Relaxed structures from a DFT study of N on O's site next to interstitial H in SnO2 (P42/mnm)

They can include metastable forms and reference structures, such as a clean host or a free molecule. Learned potentials proposed many of the starting structures, and made any amorphous part.

A periodic cell (HNO79Sn40), relaxed in HSE06:
121
Lattice="9.5091 -4.7546 -6.3757 -4.7546 -9.5091 6.3757 -9.5091 4.7546 -6.3757" pbc="T T T"
O 0.95 -0.915 -11.175
O 1.451 -3.289 -9.564
N -1.572 -1.286 -9.564
H -2.232 -0.508 -9.564
O -3.267 1.397 -9.564
O -3.841 -5.685 -7.967
O -0.909 -3.823 -7.978
O 3.834 -3.834 -7.972
Sn -2.387 -2.388 -7.963
Sn 2.385 -2.38 -7.968
O -3.882 -0.935 -7.971
O 0.95 -0.915 -7.953
O -5.69 0.936 -7.967
O -3.286 -8.053 -6.378
O -1.452 -6.199 -6.384
O 3.286 -6.208 -6.378
Sn -4.758 -4.757 -6.377
Sn 4.747 -4.756 -6.375
Sn 0.004 -4.748 -6.378
O -3.296 -3.305 -6.373
O 1.457 -3.296 -6.376
O 6.213 -3.308 -6.372
O -6.223 -1.453 -6.375
O -1.462 -1.446 -6.366
Sn -4.762 -0.002 -6.377
O -3.296 1.447 -6.38
O -8.052 1.458 -6.377
O -0.914 -8.582 -4.786
O 3.828 -8.587 -4.784
O -5.634 -8.548 -4.788
Sn -7.124 -7.134 -4.784
Sn -2.363 -7.12 -4.79
Sn 2.368 -7.14 -4.787
Sn 7.123 -7.143 -4.789
O -3.833 -5.678 -4.782
O 0.917 -5.679 -4.785
O 5.627 -5.69 -4.781
O -5.673 -3.832 -4.782
O -0.918 -3.828 -4.784
O 3.82 -3.819 -4.786
Sn -7.131 -2.38 -4.781
Sn -2.375 -2.373 -4.781
Sn 2.368 -2.365 -4.783
O -8.585 -0.922 -4.782
O -3.84 -0.927 -4.784
O 0.917 -0.914 -4.782
O -5.675 0.92 -4.781
Sn -7.124 2.375 -4.785
O -1.457 -10.962 -3.189
Sn -4.677 -9.497 -3.189
Sn -0.003 -9.509 -3.189
Sn 4.748 -9.516 -3.189
O 1.452 -8.061 -3.189
O 6.206 -8.088 -3.188
O -3.262 -8.045 -3.189
O -6.22 -6.202 -3.189
O -1.452 -6.2 -3.189
O 3.266 -6.209 -3.189
Sn -9.508 -4.755 -3.189
Sn -4.752 -4.755 -3.189
Sn 0.003 -4.751 -3.189
Sn 4.695 -4.75 -3.189
O -8.052 -3.302 -3.189
O -3.295 -3.299 -3.189
O 1.455 -3.295 -3.189
O -10.964 -1.455 -3.189
O -6.213 -1.455 -3.189
O -1.458 -1.448 -3.189
Sn -9.502 -0.007 -3.189
Sn -4.753 -0.006 -3.188
O -3.301 1.451 -3.189
Sn 2.372 -11.887 -1.594
O 0.915 -10.436 -1.594
O -0.915 -8.582 -1.591
O 3.829 -8.587 -1.593
O -5.634 -8.548 -1.589
Sn -7.124 -7.134 -1.593
Sn -2.363 -7.12 -1.587
Sn 2.368 -7.14 -1.59
O -8.591 -5.69 -1.6
O -3.833 -5.678 -1.595
O 0.917 -5.679 -1.592
O -10.427 -3.832 -1.596
O -5.673 -3.832 -1.595
O -0.918 -3.828 -1.594
Sn -11.886 -2.377 -1.596
Sn -7.131 -2.38 -1.596
Sn -2.375 -2.373 -1.596
Sn 2.368 -2.365 -1.594
O -8.585 -0.922 -1.595
O -3.84 -0.927 -1.593
O 0.917 -0.914 -1.595
Sn 4.752 -14.256 -0.001
O -1.451 -10.967 0.002
O 3.287 -10.955 -0.004
Sn -4.757 -9.501 -0.001
Sn 0.001 -9.514 0.002
O -3.286 -8.053 0.001
O 1.455 -8.062 0.005
O -10.96 -6.212 -0.004
O -6.222 -6.201 0.003
O -1.452 -6.199 0.007
Sn -9.508 -4.76 -0.004
Sn -4.758 -4.757 0
Sn 0.004 -4.748 0.001
O -8.054 -3.307 -0.006
O -3.296 -3.305 -0.004
O -1.462 -1.446 -0.011
O 0.918 -10.445 1.599
O -5.675 -8.577 1.594
O -0.918 -8.587 1.594
Sn -7.137 -7.133 1.593
Sn -2.377 -7.132 1.595
O -8.594 -5.682 1.593
O -3.841 -5.686 1.59
O -0.909 -3.823 1.601
O -1.461 -10.959 3.187
Sn -4.759 -9.501 3.187
O -3.296 -8.054 3.187
O -6.22 -6.209 3.187
O -5.675 -8.577 4.78

A periodic cell (HNO79Sn40), relaxed in DD-r2SCAN (24.3% exact exchange):
121
Lattice="9.4416 -4.7208 -6.343 -4.7208 -9.4416 6.343 -9.4416 4.7208 -6.343" pbc="T T T"
O 0.947 -0.909 -11.118
O 1.438 -3.268 -9.514
N -1.555 -1.28 -9.514
H -2.209 -0.504 -9.514
O -3.249 1.388 -9.514
O -3.812 -5.648 -7.925
O -0.906 -3.796 -7.936
O 3.805 -3.806 -7.93
Sn -2.371 -2.373 -7.921
Sn 2.368 -2.364 -7.926
O -3.854 -0.932 -7.93
O 0.947 -0.909 -7.911
O -5.651 0.93 -7.925
O -1.441 -6.154 -6.351
O -3.265 -7.998 -6.345
O 3.264 -6.162 -6.344
Sn -4.724 -4.724 -6.344
Sn 0.004 -4.715 -6.345
Sn 4.713 -4.723 -6.342
O -3.275 -3.285 -6.339
O 1.445 -3.275 -6.343
O 6.167 -3.288 -6.338
O -6.177 -1.442 -6.341
O -1.451 -1.434 -6.333
Sn -4.728 -0.002 -6.344
O -7.997 1.445 -6.343
O -3.274 1.433 -6.347
O -5.596 -8.485 -4.762
O -0.91 -8.519 -4.761
O 3.799 -8.525 -4.759
Sn -7.074 -7.083 -4.758
Sn -2.347 -7.07 -4.765
Sn 2.351 -7.089 -4.761
Sn 7.07 -7.093 -4.764
O 5.588 -5.653 -4.756
O -3.805 -5.641 -4.757
O 0.912 -5.641 -4.76
O -5.635 -3.804 -4.756
O -0.913 -3.799 -4.758
O 3.791 -3.791 -4.761
Sn -7.081 -2.364 -4.756
Sn -2.358 -2.357 -4.755
Sn 2.352 -2.349 -4.758
O -8.522 -0.918 -4.757
O -3.811 -0.923 -4.758
O 0.912 -0.91 -4.756
O -5.637 0.915 -4.756
Sn -7.074 2.357 -4.76
O -1.445 -10.883 -3.171
Sn 4.713 -9.45 -3.171
Sn -4.643 -9.43 -3.171
Sn -0.004 -9.442 -3.171
O -3.24 -7.989 -3.171
O 1.44 -8.006 -3.171
O 6.158 -8.033 -3.171
O -6.175 -6.156 -3.171
O -1.439 -6.154 -3.171
O 3.244 -6.163 -3.171
Sn -9.441 -4.722 -3.171
Sn -4.719 -4.721 -3.171
Sn 0.003 -4.718 -3.171
Sn 4.663 -4.717 -3.171
O -7.997 -3.281 -3.171
O -3.274 -3.279 -3.171
O 1.443 -3.274 -3.171
O -10.885 -1.443 -3.171
O -6.167 -1.444 -3.171
O -1.446 -1.436 -3.171
Sn -9.436 -0.007 -3.171
Sn -4.719 -0.007 -3.171
O -3.279 1.437 -3.171
Sn 2.354 -11.804 -1.585
O 0.91 -10.365 -1.585
O -5.596 -8.485 -1.581
O -0.91 -8.519 -1.582
O 3.799 -8.525 -1.584
Sn -7.074 -7.083 -1.584
Sn -2.347 -7.07 -1.578
Sn 2.351 -7.089 -1.582
O -8.529 -5.652 -1.591
O -3.805 -5.641 -1.586
O 0.912 -5.641 -1.583
O -10.355 -3.804 -1.587
O -5.635 -3.804 -1.586
O -0.913 -3.799 -1.585
Sn -11.802 -2.361 -1.587
Sn -7.081 -2.364 -1.587
Sn -2.358 -2.357 -1.587
Sn 2.352 -2.349 -1.585
O -8.522 -0.918 -1.586
O -3.811 -0.923 -1.584
O 0.912 -0.91 -1.586
Sn 4.718 -14.155 0.001
O -1.438 -10.888 0.003
O 3.265 -10.876 -0.003
Sn -4.724 -9.434 0
Sn 0 -9.447 0.003
O -3.265 -7.998 0.002
O 1.443 -8.007 0.006
O -10.88 -6.167 -0.003
O -6.177 -6.155 0.004
O -1.441 -6.154 0.008
Sn -9.441 -4.726 -0.003
Sn -4.724 -4.724 0.001
Sn 0.004 -4.715 0.002
O -7.999 -3.286 -0.005
O -3.275 -3.285 -0.004
O -1.451 -1.434 -0.009
O 0.913 -10.373 1.592
O -5.637 -8.515 1.587
O -0.913 -8.524 1.587
Sn -7.087 -7.083 1.585
Sn -2.36 -7.082 1.587
O -8.532 -5.644 1.586
O -3.812 -5.648 1.583
O -0.906 -3.795 1.593
O -1.449 -10.88 3.172
Sn -4.725 -9.434 3.172
O -3.275 -8 3.172
O -6.175 -6.164 3.172
O -5.637 -8.515 4.756

A periodic cell (HNO79Sn40), relaxed in r2SCAN:
121
Lattice="9.5192 -4.7596 -6.4013 -4.7596 -9.5192 6.4013 -9.5192 4.7596 -6.4013" pbc="T T T"
O 0.953 -0.917 -11.22
O 1.45 -3.293 -9.602
N -1.571 -1.288 -9.602
H -2.231 -0.508 -9.601
O -3.272 1.396 -9.602
O -3.845 -5.694 -7.998
O -0.911 -3.826 -8.009
O 3.837 -3.838 -8.003
Sn -2.391 -2.392 -7.994
Sn 2.388 -2.383 -7.999
O -3.888 -0.94 -8.003
O 0.953 -0.917 -7.983
O -5.696 0.938 -7.997
O -3.29 -8.064 -6.403
O -1.454 -6.205 -6.41
O 3.29 -6.214 -6.403
Sn -4.763 -4.763 -6.402
Sn 0.004 -4.754 -6.403
Sn 4.752 -4.762 -6.4
O -3.301 -3.312 -6.397
O 1.458 -3.301 -6.401
O 6.22 -3.315 -6.397
O -6.23 -1.454 -6.4
O -1.464 -1.446 -6.392
Sn -4.767 -0.003 -6.402
O -3.3 1.445 -6.406
O -8.061 1.458 -6.402
O -5.639 -8.555 -4.805
O -0.916 -8.59 -4.805
O 3.832 -8.595 -4.803
Sn 7.128 -7.152 -4.808
Sn -7.132 -7.142 -4.802
Sn -2.365 -7.128 -4.809
Sn 2.37 -7.148 -4.805
O -3.837 -5.687 -4.801
O 0.918 -5.687 -4.804
O 5.631 -5.7 -4.8
O -5.68 -3.835 -4.8
O -0.919 -3.831 -4.802
O 3.823 -3.822 -4.805
Sn -7.139 -2.383 -4.8
Sn -2.377 -2.376 -4.799
Sn 2.371 -2.367 -4.801
O -8.593 -0.925 -4.801
O -3.844 -0.93 -4.802
O 0.918 -0.917 -4.8
O -5.682 0.922 -4.799
Sn -7.132 2.376 -4.803
O -1.458 -10.972 -3.201
Sn -4.68 -9.508 -3.201
Sn -0.004 -9.519 -3.2
Sn 4.752 -9.528 -3.201
O -3.264 -8.055 -3.2
O 1.453 -8.072 -3.2
O 6.212 -8.099 -3.2
O -6.227 -6.208 -3.201
O -1.453 -6.205 -3.201
O 3.269 -6.214 -3.201
Sn -9.519 -4.761 -3.2
Sn -4.757 -4.76 -3.201
Sn 0.004 -4.756 -3.2
Sn 4.699 -4.755 -3.201
O -8.061 -3.308 -3.2
O -3.299 -3.305 -3.2
O 1.456 -3.301 -3.2
O -10.976 -1.455 -3.201
O -6.219 -1.456 -3.201
O -1.459 -1.448 -3.201
Sn -9.513 -0.008 -3.201
Sn -4.758 -0.007 -3.201
O -3.305 1.45 -3.2
Sn 2.373 -11.901 -1.599
O 0.915 -10.45 -1.6
O -5.639 -8.555 -1.596
O -0.916 -8.59 -1.596
O 3.832 -8.595 -1.598
Sn -7.132 -7.142 -1.599
Sn -2.365 -7.128 -1.592
Sn 2.37 -7.148 -1.596
O -8.6 -5.699 -1.606
O -3.837 -5.687 -1.6
O 0.918 -5.687 -1.597
O -10.439 -3.835 -1.601
O -5.68 -3.835 -1.601
O -0.919 -3.831 -1.599
Sn -11.899 -2.381 -1.602
Sn -7.139 -2.383 -1.601
Sn -2.377 -2.376 -1.602
Sn 2.371 -2.367 -1.6
O -8.593 -0.925 -1.6
O -3.843 -0.93 -1.599
O 0.918 -0.917 -1.601
Sn 4.756 -14.271 0.001
O -1.451 -10.978 0.003
O 3.29 -10.966 -0.003
Sn -4.763 -9.511 0
Sn 0 -9.525 0.003
O -3.29 -8.064 0.002
O 1.456 -8.073 0.006
O -10.97 -6.218 -0.003
O -6.229 -6.206 0.003
O -1.454 -6.205 0.009
Sn -9.519 -4.765 -0.003
Sn -4.763 -4.763 0.001
Sn 0.004 -4.754 0.002
O -8.063 -3.313 -0.006
O -3.3 -3.312 -0.004
O -1.464 -1.446 -0.009
O 0.919 -10.458 1.607
O -5.682 -8.585 1.601
O -0.919 -8.595 1.602
Sn -7.146 -7.141 1.6
Sn -2.38 -7.14 1.602
O -8.604 -5.69 1.601
O -3.845 -5.694 1.597
O -0.911 -3.826 1.608
O -1.462 -10.97 3.201
Sn -4.764 -9.511 3.201
O -3.301 -8.065 3.201
O -6.227 -6.215 3.201
O -5.682 -8.585 4.8
